Relaxed structures from a DFT study of 4H-SiC (P63mc) with Sb on 0.781% of the Si sites (3.8×10²⁰ cm⁻³); periodic array of neutral dopants, site beside 4 C (hexagonal), at the undoped r2SCAN lattice

They can include metastable forms, forms that only their symmetry keeps from distorting, and reference structures, such as a clean host or a free molecule. Many lattices were held, and may come from another functional.

A doped cell (128 C, 1 Sb and 127 Si atoms), relaxed in r2SCAN on the undoped crystal's lattice:
256
Lattice="12.3113 0 0 -6.1556 10.6619 0 0 0 20.1545" pbc="T T T"
Sb 0 0 0.008
Si -1.563 2.716 0.004
Si 1.563 2.716 0.004
Si 4.622 2.669 0.001
Si 7.689 2.669 0.001
Si -3.076 5.332 0.001
Si 0 5.336 0
Si 3.077 5.332 0.001
Si 6.156 5.324 0.001
Si -4.586 7.95 0.004
Si 4.586 7.95 0.004
Si -1.534 7.994 0
Si 1.534 7.994 0
Si -3.022 10.658 0.004
Si 0 10.66 0.001
Si 3.022 10.658 0.004
C 3.077 0 1.891
C 6.156 0 1.889
C 9.234 0 1.891
C -1.539 2.665 1.891
C 1.539 2.665 1.891
C 4.617 2.665 1.888
C 7.695 2.665 1.888
C -3.078 5.331 1.889
C 0 5.33 1.889
C 3.078 5.331 1.889
C 6.156 5.331 1.888
C -4.617 7.997 1.891
C -1.539 7.997 1.889
C 1.539 7.997 1.889
C 4.617 7.997 1.891
C 0 0 2.07
Si 3.082 1.779 2.527
Si 6.156 1.777 2.521
Si 9.229 1.779 2.527
Si -1.54 4.448 2.525
Si 1.54 4.448 2.525
Si 4.617 4.442 2.521
Si 7.694 4.442 2.521
Si -3.074 7.104 2.525
Si 0 7.108 2.521
Si 3.074 7.104 2.525
Si 6.156 7.103 2.527
Si -1.534 9.772 2.525
Si 1.534 9.772 2.525
Si 0 1.815 2.572
Si -4.584 9.755 2.572
Si 4.584 9.755 2.572
C 0 1.788 4.444
C 3.077 1.776 4.42
C 6.156 1.777 4.415
C 9.235 1.776 4.42
C -1.54 4.443 4.417
C 1.54 4.443 4.417
C 4.617 4.442 4.415
C 7.694 4.442 4.415
C -3.077 7.107 4.417
C 0 7.108 4.414
C 3.077 7.107 4.417
C 6.156 7.109 4.42
C -4.607 9.768 4.444
C -1.538 9.774 4.417
C 1.538 9.774 4.417
C 4.607 9.768 4.444
Si 6.156 0.001 5.043
Si 4.618 2.666 5.042
Si 7.693 2.666 5.042
Si 0 5.332 5.042
Si 3.079 5.33 5.043
Si 6.156 5.329 5.042
Si 9.232 5.33 5.043
Si -1.538 7.996 5.042
Si 1.538 7.996 5.042
Si 0 0 5.055
Si 3.086 0.002 5.054
Si 9.226 0.002 5.054
Si 1.544 2.672 5.054
Si 10.767 2.672 5.054
Si 4.614 7.989 5.054
Si 7.697 7.989 5.054
C 0 0 6.936
C 3.08 0.001 6.936
C 6.156 0.001 6.929
C 9.231 0.001 6.936
C 1.541 2.667 6.936
C 4.617 2.666 6.929
C 7.694 2.666 6.929
C 10.77 2.667 6.936
C -3.078 5.331 6.929
C 0 5.331 6.928
C 3.078 5.331 6.929
C 6.156 5.33 6.929
C -1.539 7.996 6.928
C 1.539 7.996 6.928
C 4.617 7.994 6.936
C 7.695 7.994 6.936
Si 1.54 0.889 7.565
Si 4.618 0.89 7.563
Si 7.693 0.89 7.563
Si 10.771 0.889 7.565
Si 0 3.555 7.563
Si 3.08 3.555 7.563
Si 6.156 3.554 7.56
Si 9.231 3.555 7.563
Si -1.539 6.219 7.56
Si 1.539 6.219 7.56
Si 4.617 6.217 7.563
Si 7.694 6.217 7.563
Si -3.077 8.884 7.563
Si 0 8.885 7.56
Si 3.077 8.884 7.563
Si 6.156 8.883 7.565
C 1.539 0.889 9.456
C 4.617 0.889 9.455
C 7.694 0.889 9.455
C 10.772 0.889 9.456
C 0 3.554 9.455
C 3.079 3.554 9.455
C 6.156 3.554 9.453
C 9.232 3.554 9.455
C -1.539 6.219 9.452
C 1.539 6.219 9.452
C 4.617 6.219 9.455
C 7.694 6.219 9.455
C -3.078 8.885 9.455
C 0 8.885 9.452
C 3.078 8.885 9.455
C 6.156 8.885 9.456
Si 0 0 10.078
Si 3.078 0 10.078
Si 6.156 0 10.077
Si 9.233 0 10.078
Si -1.539 2.666 10.078
Si 1.539 2.666 10.078
Si 4.617 2.666 10.078
Si 7.694 2.666 10.078
Si -3.078 5.331 10.077
Si 0 5.332 10.076
Si 3.078 5.331 10.077
Si 6.156 5.33 10.078
Si -4.616 7.996 10.078
Si -1.538 7.996 10.076
Si 1.538 7.996 10.076
Si 4.616 7.996 10.078
C 0 0 11.966
C 3.078 0 11.966
C 6.156 0 11.964
C 9.233 0 11.966
C -1.539 2.666 11.966
C 1.539 2.666 11.966
C 4.617 2.666 11.965
C 7.694 2.666 11.965
C -3.078 5.331 11.964
C 0 5.332 11.963
C 3.078 5.331 11.964
C 6.156 5.33 11.965
C -4.617 7.996 11.966
C -1.538 7.996 11.963
C 1.538 7.996 11.963
C 4.617 7.996 11.966
Si 0 1.776 12.594
Si 3.079 1.778 12.593
Si 6.156 1.777 12.595
Si 9.232 1.778 12.593
Si -1.539 4.444 12.592
Si 1.539 4.444 12.592
Si 4.617 4.442 12.595
Si 7.695 4.442 12.595
Si -3.076 7.107 12.592
Si 0 7.108 12.593
Si 3.076 7.107 12.592
Si 6.156 7.107 12.593
Si -4.617 9.774 12.594
Si -1.538 9.772 12.592
Si 1.538 9.772 12.592
Si 4.617 9.774 12.594
C 0 1.777 14.492
C 3.079 1.777 14.488
C 6.156 1.777 14.49
C 9.233 1.777 14.488
C -1.538 4.446 14.485
C 1.538 4.446 14.485
C 4.616 4.443 14.49
C 7.695 4.443 14.49
C -3.075 7.107 14.485
C 0 7.108 14.488
C 3.075 7.107 14.485
C 6.156 7.107 14.488
C -4.617 9.773 14.492
C -1.536 9.771 14.485
C 1.536 9.771 14.485
C 4.617 9.773 14.492
Si 0 0 15.112
Si -1.54 2.672 15.101
Si 1.54 2.672 15.101
Si 4.618 2.666 15.112
Si 7.694 2.666 15.112
Si -3.077 5.332 15.109
Si 0 5.333 15.11
Si 3.077 5.332 15.109
Si 6.156 5.33 15.112
Si -4.612 7.992 15.101
Si -1.538 7.996 15.11
Si 1.538 7.996 15.11
Si 4.612 7.992 15.101
Si -3.071 10.66 15.101
Si 0 10.661 15.109
Si 3.071 10.66 15.101
C 0 0 17.027
C -1.541 2.677 16.988
C 1.541 2.677 16.988
C 4.617 2.666 17.003
C 7.694 2.666 17.003
C -3.076 5.332 16.998
C 0 5.332 17.001
C 3.076 5.332 16.998
C 6.156 5.33 17.003
C -4.608 7.988 16.988
C -1.538 7.996 17.001
C 1.538 7.996 17.001
C 4.608 7.988 16.988
C -3.067 10.658 16.988
C 0 10.659 16.998
C 3.067 10.658 16.988
Si 1.57 0.906 17.585
Si 4.624 0.889 17.628
Si 7.688 0.889 17.628
Si 10.741 0.906 17.585
Si 0 3.557 17.624
Si 3.082 3.56 17.628
Si 6.156 3.554 17.632
Si 9.23 3.56 17.628
Si -1.538 6.22 17.631
Si 1.538 6.22 17.631
Si 4.614 6.213 17.628
Si 7.697 6.213 17.628
Si 6.156 8.849 17.585
Si -3.075 8.883 17.624
Si 0 8.884 17.631
Si 3.075 8.883 17.624
C 4.636 0.892 19.525
C 7.675 0.892 19.525
C 1.68 0.97 19.473
C 10.631 0.97 19.473
C 0 3.552 19.525
C 3.091 3.569 19.525
C 6.156 3.554 19.527
C 9.221 3.569 19.525
C -1.539 6.219 19.528
C 1.539 6.219 19.528
C 4.61 6.201 19.525
C 7.701 6.201 19.525
C 6.156 8.722 19.473
C -3.079 8.886 19.525
C 0 8.885 19.528
C 3.079 8.886 19.525

A doped cell (128 C, 1 Sb and 127 Si atoms), relaxed in r2SCAN on the undoped crystal's lattice:
256
Lattice="12.3113 0 0 -6.1556 10.6619 0 0 0 20.1545" pbc="T T T"
Si 0.002 0.001 0.007
Si 3.079 0 0.005
Si 6.154 0 0.005
Si 9.232 0.001 0.007
Si -1.539 2.667 0.004
Si 1.539 2.667 0.005
Si 4.617 2.665 0.002
Si 7.694 2.667 0.005
Si -3.077 5.331 0.001
Si 0 5.331 0.001
Si 3.077 5.33 0.005
Si 6.157 5.33 0.005
Si -4.615 7.995 0.004
Si -1.539 7.996 0.001
Si 1.537 7.995 0.004
Si 4.617 7.995 0.007
C 0 0 1.892
C 3.078 -0.001 1.89
C 6.155 -0.001 1.89
C 9.233 0 1.892
C -1.539 2.666 1.891
C 1.539 2.666 1.89
C 4.617 2.665 1.888
C 7.695 2.666 1.89
C -3.077 5.331 1.888
C 0 5.331 1.888
C 3.077 5.331 1.89
C 6.157 5.331 1.89
C -4.616 7.996 1.891
C -1.539 7.996 1.888
C 1.538 7.996 1.891
C 4.617 7.996 1.892
Si 0 1.778 2.52
Si 3.078 1.777 2.519
Si 6.155 1.777 2.519
Si 9.234 1.778 2.52
Si -1.539 4.443 2.52
Si 1.538 4.443 2.52
Si 4.617 4.442 2.519
Si 7.696 4.443 2.52
Si -3.077 7.108 2.52
Si -0.001 7.108 2.52
Si 3.077 7.108 2.52
Si 6.156 7.108 2.52
Si -4.616 9.773 2.52
Si -1.539 9.772 2.52
Si 1.538 9.773 2.52
Si 4.617 9.773 2.521
C 0 1.777 4.414
C 3.078 1.777 4.412
C 6.156 1.777 4.412
C 9.234 1.777 4.414
C -1.539 4.443 4.414
C 1.538 4.443 4.412
C 4.617 4.442 4.412
C 7.696 4.443 4.412
C -3.077 7.108 4.414
C 0 7.108 4.414
C 3.077 7.108 4.414
C 6.156 7.108 4.414
C -4.617 9.773 4.414
C -1.539 9.772 4.412
C 1.539 9.773 4.414
C 4.617 9.773 4.415
Si 0.001 0 5.035
Si 3.079 -0.001 5.033
Si 6.154 -0.001 5.033
Si 9.233 0 5.035
Si -1.539 2.666 5.036
Si 1.539 2.667 5.033
Si 4.617 2.665 5.035
Si 7.695 2.667 5.033
Si -3.078 5.331 5.037
Si 0 5.331 5.037
Si 3.076 5.33 5.033
Si 6.157 5.33 5.033
Si -4.616 7.996 5.036
Si -1.539 7.996 5.037
Si 1.538 7.996 5.036
Si 4.617 7.996 5.035
C 0.002 0.001 6.926
C 9.232 0.001 6.926
C -1.539 2.667 6.925
C 1.539 2.668 6.92
C 4.617 2.665 6.922
C 7.695 2.668 6.92
C -3.077 5.331 6.926
C 0 5.331 6.926
C 3.075 5.329 6.92
C 6.158 5.329 6.92
C -4.616 7.996 6.925
C -1.539 7.996 6.926
C 1.538 7.996 6.925
C 4.617 7.994 6.926
C -3.075 10.66 6.92
C -0.003 10.66 6.92
Si 1.547 0.893 7.541
Si 7.686 0.893 7.541
Si 10.772 0.891 7.548
Si 4.617 6.21 7.541
Si 3.076 8.884 7.548
Si 6.158 8.884 7.548
Si 4.617 0.889 7.551
Si 0.001 3.555 7.554
Si 3.078 3.554 7.551
Si 6.155 3.554 7.551
Si 9.233 3.555 7.554
Si -1.539 6.219 7.556
Si 1.538 6.218 7.554
Si 7.695 6.218 7.554
Si -3.077 8.885 7.554
Si -0.001 8.885 7.554
C 1.556 0.898 9.431
C 4.617 0.89 9.445
C 7.678 0.898 9.431
C 3.079 3.553 9.445
C 6.154 3.553 9.445
C 4.617 6.2 9.431
C 10.772 0.889 9.451
C 0.001 3.554 9.451
C 9.233 3.554 9.451
C -1.539 6.219 9.453
C 1.539 6.219 9.451
C 7.694 6.219 9.451
C -3.077 8.885 9.451
C 0 8.885 9.451
C 3.077 8.884 9.451
C 6.156 8.884 9.451
Si 0.027 0.015 10.022
Si 9.207 0.015 10.022
Si 4.617 7.966 10.022
Si 3.085 0.001 10.069
Si 6.148 0.001 10.069
Si -1.539 2.67 10.073
Si 1.544 2.671 10.069
Si 4.617 2.665 10.071
Si 7.69 2.671 10.069
Si -3.077 5.331 10.075
Si -0.001 5.331 10.075
Si 3.075 5.324 10.069
Si 6.158 5.324 10.069
Si -4.613 7.994 10.073
Si -1.539 7.996 10.075
Si 1.535 7.994 10.073
C 0.143 0.082 11.905
C 9.091 0.082 11.905
C 4.617 7.832 11.905
C 3.098 0.005 11.96
C 6.136 0.005 11.96
C -1.539 2.664 11.967
C 1.554 2.68 11.96
C 4.617 2.665 11.961
C 7.68 2.68 11.96
C -3.078 5.331 11.966
C 0.001 5.331 11.966
C 3.072 5.311 11.96
C 6.161 5.311 11.96
C -4.618 7.997 11.967
C -1.539 7.997 11.966
C 1.54 7.997 11.967
Si 0.028 1.825 12.598
Si 3.085 1.781 12.596
Si 6.149 1.781 12.596
Si 9.205 1.825 12.598
Si -1.539 4.448 12.598
Si 1.539 4.443 12.596
Si 4.617 4.434 12.596
Si 7.695 4.443 12.596
Si -3.073 7.105 12.598
Si -0.005 7.105 12.598
Si 3.05 7.06 12.598
Si 6.183 7.06 12.598
Si -4.561 9.774 12.598
Si -1.539 9.773 12.596
Si 1.483 9.774 12.598
Sb 4.617 9.773 12.598
C 0.001 1.776 14.493
C 3.079 1.777 14.491
C 6.155 1.777 14.491
C 9.232 1.776 14.493
C -1.539 4.442 14.492
C 1.539 4.443 14.491
C 4.617 4.442 14.491
C 7.695 4.443 14.491
C -3.078 7.108 14.492
C 0 7.108 14.492
C 3.079 7.107 14.493
C 6.154 7.107 14.493
C -4.617 9.775 14.493
C -1.539 9.773 14.491
C 1.539 9.775 14.493
C 4.617 9.773 14.668
Si 3.083 0.003 15.122
Si 6.151 0.003 15.122
Si -1.539 2.669 15.122
Si 1.544 2.668 15.122
Si 4.617 2.665 15.119
Si 7.689 2.668 15.122
Si -3.077 5.331 15.119
Si 0 5.331 15.119
Si 3.078 5.325 15.122
Si 6.155 5.325 15.122
Si -4.614 7.995 15.122
Si -1.539 7.996 15.119
Si 1.536 7.995 15.122
Si 0.033 0.019 15.169
Si 9.2 0.019 15.169
Si 4.617 7.958 15.169
C 0.009 0.005 17.035
C 3.078 0.001 17.008
C 6.155 0.001 17.008
C 9.224 0.005 17.035
C -1.539 2.665 17.007
C 1.54 2.666 17.008
C 4.617 2.665 17.006
C 7.694 2.666 17.008
C -3.078 5.331 17.005
C 0 5.331 17.005
C 3.078 5.33 17.008
C 6.155 5.33 17.008
C -4.617 7.997 17.007
C -1.539 7.997 17.005
C 1.54 7.997 17.007
C 4.617 7.986 17.035
Si 4.617 0.889 17.64
Si 0.001 3.555 17.639
Si 3.078 3.554 17.64
Si 6.155 3.554 17.64
Si 9.233 3.555 17.639
Si -1.539 6.219 17.637
Si 1.538 6.218 17.639
Si 7.695 6.218 17.639
Si -3.076 8.885 17.639
Si -0.001 8.885 17.639
Si 1.548 0.894 17.653
Si 7.685 0.894 17.653
Si 10.772 0.894 17.652
Si 4.617 6.209 17.653
Si 3.073 8.882 17.652
Si 6.16 8.882 17.652
C 1.542 0.89 19.54
C 4.617 0.888 19.532
C 7.691 0.89 19.54
C 10.772 0.889 19.539
C 0 3.554 19.532
C 3.078 3.554 19.532
C 6.156 3.554 19.532
C 9.233 3.554 19.532
C -1.539 6.219 19.53
C 1.539 6.22 19.532
C 4.617 6.216 19.54
C 7.694 6.22 19.532
C -3.078 8.885 19.532
C 0 8.885 19.532
C 3.077 8.885 19.539
C 6.156 8.885 19.539
